Relaxed point defects in Rh2HfIn (I4/mmm)

Each is one defect in a periodic cell, named by the atoms that it adds and removes. Nearby atoms may have rearranged, and its site needn't be the most stable one. Unless it was free, the lattice is the bulk crystal's, which may come from another functional.

One interstitial He atom (HeHf4In4Rh8), relaxed in r2SCAN with the lattice free:
17
Lattice="-4.3518 4.3518 0 0.0711 8.7747 0.1093 0.0895 21.8486 -6.8981" pbc="T T T"
In -2.008 24.103 -6.83
In -2.068 28.395 -6.838
Hf -4.156 30.659 -6.796
He -3.786 26.676 -5.779
Rh -2.042 21.899 -5.163
Rh -4.212 24.069 -5.163
Rh -1.818 26.342 -4.887
Rh -4.121 28.645 -4.887
Hf -2.075 15.332 -3.467
In -4.285 17.474 -3.45
Hf -2.007 19.752 -3.362
In -4.146 21.965 -3.326
Rh 0.026 6.502 -1.827
Rh -2.201 8.729 -1.827
Rh -2.051 13.144 -1.617
Rh -4.263 15.357 -1.617
Hf -0.076 8.628 -0.347

One interstitial H atom (HHf16In16Rh32), relaxed in r2SCAN with the lattice free:
65
Lattice="8.6815 0 -7.0591 0 8.6983 -7.0591 17.363 17.3967 -14.1181" pbc="T T T"
In 21.72 21.746 -24.7
Rh 21.721 19.572 -22.937
Rh 19.548 21.746 -22.938
Hf 17.376 17.397 -21.17
Hf 21.684 17.397 -21.17
H 23.889 17.397 -21.17
In 19.549 19.57 -21.17
Hf 17.388 21.736 -21.17
Rh 17.381 15.224 -19.405
Rh 21.721 15.221 -19.404
Rh 15.208 17.397 -19.405
Rh 19.551 17.397 -19.397
Rh 17.381 19.57 -19.405
Rh 15.208 21.732 -19.4
Hf 15.208 15.221 -17.65
Hf 15.208 19.573 -17.65
In 13.039 13.048 -17.641
In 17.377 13.048 -17.641
Hf 19.548 15.22 -17.641
In 13.038 17.397 -17.644
In 17.377 17.397 -17.644
Rh 13.034 10.871 -15.876
Rh 17.381 10.871 -15.876
Rh 10.867 13.048 -15.879
Rh 15.208 13.033 -15.882
Rh 13.039 15.221 -15.877
Rh 17.376 15.221 -15.877
Rh 10.869 17.397 -15.884
Rh 15.208 17.397 -15.897
Hf 8.731 8.698 -14.111
Hf 13.039 8.698 -14.111
In 10.866 10.872 -14.111
In 15.208 10.87 -14.111
Hf 13.027 13.038 -14.111
Hf 8.706 13.057 -14.111
In 10.867 15.224 -14.111
In 15.208 15.15 -14.111
Rh 8.695 6.523 -12.345
Rh 13.034 6.526 -12.346
Rh 6.526 8.698 -12.326
Rh 10.865 8.698 -12.338
Rh 8.695 10.874 -12.345
Rh 13.034 10.871 -12.346
Rh 10.867 13.048 -12.344
Rh 6.526 13.062 -12.341
In 8.695 4.349 -10.582
Hf 6.526 6.522 -10.572
Hf 10.867 6.522 -10.582
In 4.356 8.698 -10.579
In 8.696 8.698 -10.579
Hf 6.526 10.874 -10.572
Hf 10.867 10.875 -10.582
Rh 8.695 2.176 -8.818
Rh 6.526 4.363 -8.823
Rh 4.352 6.526 -8.817
Rh 8.7 6.526 -8.817
Rh 2.183 8.698 -8.825
Rh 6.526 8.698 -8.817
In 6.526 2.247 -7.052
Hf 4.346 4.359 -7.052
In 2.185 6.525 -7.052
In 6.526 6.527 -7.052
Rh 4.358 2.176 -5.286
Rh 2.185 4.349 -5.285
Hf 2.185 2.177 -3.523

One interstitial B atom (BHf16In16Rh32), relaxed in r2SCAN with the lattice free:
65
Lattice="8.6384 0.0001 -7.1883 0 8.6384 -7.1883 17.2768 17.2769 -14.3766" pbc="T T T"
B 23.752 23.762 -26.923
In 21.615 21.625 -25.127
In 19.433 19.443 -21.584
Hf 17.305 17.315 -21.522
In 23.752 19.394 -21.539
Hf 21.561 21.57 -21.522
In 19.384 23.762 -21.539
Rh 23.752 17.199 -19.817
Rh 19.477 17.288 -19.769
Rh 21.588 19.399 -19.769
Rh 17.278 19.486 -19.769
Rh 19.389 21.598 -19.769
Rh 17.189 23.762 -19.817
Hf 15.114 15.124 -18.074
Hf 19.476 15.124 -18
In 17.293 17.303 -18.018
Hf 15.114 19.485 -18
Rh 15.114 12.895 -16.296
Rh 12.886 15.124 -16.296
Rh 17.342 15.124 -16.296
Rh 15.114 17.352 -16.296
Rh 19.436 12.971 -16.183
Rh 19.436 17.276 -16.183
Rh 12.961 19.446 -16.183
Rh 17.267 19.446 -16.183
In 15.114 15.123 -14.826
Hf 12.948 12.958 -14.454
Hf 17.28 12.958 -14.454
Hf 12.948 17.289 -14.454
Hf 17.28 17.289 -14.454
In 10.795 10.804 -14.396
In 15.114 10.853 -14.35
In 10.844 15.123 -14.35
Hf 12.922 8.677 -14.333
Hf 8.667 12.932 -14.333
Rh 10.751 8.649 -12.581
Rh 15.114 8.676 -12.591
Rh 8.64 10.761 -12.581
Rh 12.95 10.848 -12.581
Rh 10.838 12.959 -12.581
Rh 15.114 13.048 -12.629
Rh 8.666 15.123 -12.591
Rh 13.038 15.123 -12.629
In 8.612 4.348 -10.75
Hf 10.752 6.485 -10.812
In 4.339 8.622 -10.75
In 8.612 8.622 -10.75
In 12.935 8.664 -10.83
Hf 6.475 10.762 -10.812
Hf 10.795 10.804 -10.773
In 8.655 12.944 -10.829
Hf 6.475 6.485 -10.257
Rh 10.791 4.332 -8.994
Rh 10.791 8.638 -8.994
Rh 4.323 10.801 -8.994
Rh 8.628 10.801 -8.994
Rh 6.475 4.27 -8.862
Rh 4.261 6.485 -8.862
Rh 8.69 6.485 -8.862
Rh 6.475 8.7 -8.862
In 6.475 6.485 -7.096
Rh 6.475 4.294 -5.402
Rh 4.285 6.485 -5.402
Hf 2.156 2.166 -3.584
In 4.296 4.306 -3.641

One interstitial C atom (CHf16In16Rh32), relaxed in r2SCAN with the lattice free:
65
Lattice="8.7249 0 -7.0401 0 8.7262 -7.0401 17.4497 17.4524 -14.0803" pbc="T T T"
In 21.782 21.827 -24.569
Rh 21.799 19.628 -22.849
Hf 21.792 17.449 -21.117
Hf 17.469 17.479 -21.117
In 23.993 19.628 -21.117
In 19.6 19.655 -21.117
Hf 21.786 21.827 -21.117
In 19.6 23.999 -21.117
Rh 19.631 17.464 -19.357
Rh 23.993 17.45 -19.361
Rh 21.799 19.628 -19.385
Rh 21.808 15.269 -19.301
Rh 17.453 19.659 -19.301
Rh 15.268 21.827 -19.076
Hf 15.268 15.304 -17.659
Hf 19.631 15.292 -17.597
In 13.088 17.464 -17.597
In 17.448 17.464 -17.597
Hf 15.268 19.624 -17.535
Rh 15.268 13.101 -16.118
Rh 13.083 15.269 -15.893
Rh 17.453 15.269 -15.893
Rh 19.619 13.101 -15.85
Rh 10.906 17.464 -15.836
Rh 15.268 17.45 -15.833
Hf 8.744 8.723 -14.077
Hf 13.067 8.752 -14.077
In 15.268 10.841 -14.077
In 10.936 10.928 -14.077
Hf 8.75 13.101 -14.077
Hf 13.104 13.101 -14.077
C 15.268 13.101 -14.077
Hf 17.432 13.101 -14.077
In 10.936 15.273 -14.077
In 15.268 15.361 -14.077
Rh 8.728 6.543 -12.261
Rh 10.906 8.738 -12.317
Rh 15.268 8.751 -12.321
Rh 8.738 10.902 -12.345
Rh 13.083 10.932 -12.261
Rh 10.918 13.101 -12.304
Rh 8.738 15.299 -12.345
Hf 10.906 6.565 -10.557
In 4.363 8.738 -10.557
In 8.723 8.738 -10.557
Hf 6.543 10.898 -10.619
Hf 10.906 10.91 -10.557
In 8.754 13.101 -10.624
In 8.754 4.375 -10.489
Hf 6.543 6.577 -10.495
Rh 4.358 10.932 -8.853
Rh 8.728 10.932 -8.853
Rh 8.738 2.176 -8.769
Rh 6.543 4.375 -8.762
Rh 10.918 4.375 -8.809
Rh 4.349 6.573 -8.769
Rh 8.738 6.573 -8.769
Rh 2.181 8.738 -8.796
Rh 6.543 8.751 -8.793
In 6.543 6.574 -7.037
Rh 2.169 4.375 -5.264
Rh 6.543 4.375 -5.312
Rh 4.349 6.573 -5.305
In 4.332 4.375 -3.584
Hf 2.181 2.184 -3.517

One interstitial F atom (FHf16In16Rh32), relaxed in r2SCAN with the lattice free:
65
Lattice="-0.028 8.746 7.0296 -8.746 0.028 -7.0296 -17.5572 17.5388 14.0705" pbc="T T T"
Rh -10.932 4.423 -1.815
Rh -4.367 2.178 -1.749
Rh -6.587 4.399 -1.749
Hf -8.711 4.36 -0.085
In -10.924 6.616 -0.087
In -2.188 2.188 0.02
Hf -4.384 4.382 0.036
In -6.578 6.578 0.02
Hf -8.774 8.765 0.011
Rh -8.773 6.538 1.735
Rh -11.002 8.767 1.735
Rh -15.378 8.858 1.739
Rh -17.455 10.936 1.739
In -8.776 8.763 3.437
In -4.385 4.38 3.495
Hf -6.585 6.569 3.479
Hf -15.354 10.96 3.503
Hf -10.971 10.954 3.479
In -17.517 13.163 3.559
Rh -4.37 6.58 5.215
Rh -6.592 8.782 5.163
Rh -8.758 10.948 5.163
Rh -10.938 8.778 5.277
Rh -13.161 10.985 5.271
Rh -15.328 13.153 5.271
Rh -21.91 15.361 5.347
Hf -4.434 8.8 6.944
In -10.937 10.924 6.927
In -15.39 15.376 6.927
Hf -8.735 8.805 7.037
In -6.588 10.952 6.977
Hf -13.149 13.164 6.977
Hf -17.512 13.187 7.056
In -19.706 15.382 7.075
Rh -10.642 12.89 8.612
Rh -13.424 15.671 8.612
Rh -4.421 10.942 8.781
Rh -6.598 13.119 8.781
Rh -15.291 13.241 8.786
Rh -17.514 15.39 8.787
Rh -24.093 17.564 8.778
Rh -19.698 17.573 8.787
F -12.009 14.305 9.349
In -21.897 17.581 10.517
Hf -24.113 19.749 10.489
Hf -15.334 15.407 10.551
In -13.178 17.542 10.589
In -17.525 17.563 10.577
Hf -19.68 19.753 10.551
Hf -10.925 15.389 10.706
In -22.024 21.838 10.727
Rh -8.789 15.348 12.307
Rh -19.721 17.57 12.29
Rh -15.348 17.545 12.381
Rh -17.543 19.739 12.381
Rh -19.755 21.924 12.376
Hf -13.155 17.548 14.085
In -15.34 19.748 14.105
Rh -17.552 19.741 15.807
Rh -13.101 19.768 15.815
Rh -19.741 21.928 15.836
Rh -21.934 24.121 15.836
In -17.535 21.937 17.546
Hf -19.726 24.136 17.558
Rh -17.546 24.113 19.32

One interstitial Be atom (BeHf16In16Rh32), relaxed in r2SCAN with the lattice free:
65
Lattice="8.6548 0 -7.1732 0 8.6548 -7.1732 17.3096 17.3097 -14.3463" pbc="T T T"
In 21.649 21.646 -25.079
Hf 17.331 17.327 -21.481
In 23.791 19.416 -21.508
In 19.463 19.46 -21.542
Hf 21.596 21.592 -21.481
In 19.42 23.787 -21.508
Rh 19.501 17.303 -19.733
Rh 23.791 17.284 -19.742
Rh 21.62 19.422 -19.733
Rh 17.307 19.498 -19.733
Rh 19.426 21.617 -19.733
Rh 17.287 23.787 -19.742
Hf 15.136 15.132 -18.054
Hf 19.508 15.132 -17.959
In 17.323 17.319 -17.983
Hf 15.136 19.504 -17.959
Hf 19.463 19.46 -17.925
Rh 15.136 12.889 -16.28
Rh 12.893 15.132 -16.28
Rh 17.379 15.132 -16.28
Rh 15.136 17.375 -16.28
Rh 19.466 12.975 -16.148
Rh 19.466 17.29 -16.148
Rh 12.978 19.463 -16.148
Rh 17.294 19.463 -16.148
In 15.136 15.132 -14.883
In 10.809 10.805 -14.368
Hf 12.982 12.979 -14.395
Hf 17.29 12.979 -14.396
Hf 12.982 17.286 -14.395
Hf 17.29 17.286 -14.395
Hf 12.941 8.673 -14.308
In 15.136 10.848 -14.335
Hf 8.676 12.937 -14.308
In 10.852 15.132 -14.335
Rh 10.771 8.648 -12.56
Rh 15.136 8.676 -12.562
Rh 8.652 10.767 -12.56
Rh 12.965 10.843 -12.56
Rh 10.847 12.962 -12.56
Rh 15.136 12.981 -12.569
Rh 8.68 15.132 -12.562
Rh 12.985 15.132 -12.569
Be 15.136 15.132 -12.638
Hf 10.764 6.478 -10.786
In 12.949 8.664 -10.809
Hf 6.481 10.761 -10.786
Hf 10.809 10.805 -10.752
In 8.668 12.946 -10.809
In 8.623 4.336 -10.732
In 4.34 8.619 -10.732
In 8.623 8.619 -10.732
Hf 6.481 6.478 -10.264
Rh 10.806 4.32 -8.974
Rh 10.806 8.635 -8.974
Rh 4.324 10.802 -8.974
Rh 8.639 10.802 -8.974
Rh 6.481 4.273 -8.846
Rh 4.277 6.478 -8.846
Rh 8.685 6.478 -8.846
Rh 6.481 8.682 -8.846
In 6.481 6.478 -7.077
Rh 6.481 4.279 -5.389
Rh 4.282 6.478 -5.389
In 4.295 4.291 -3.636
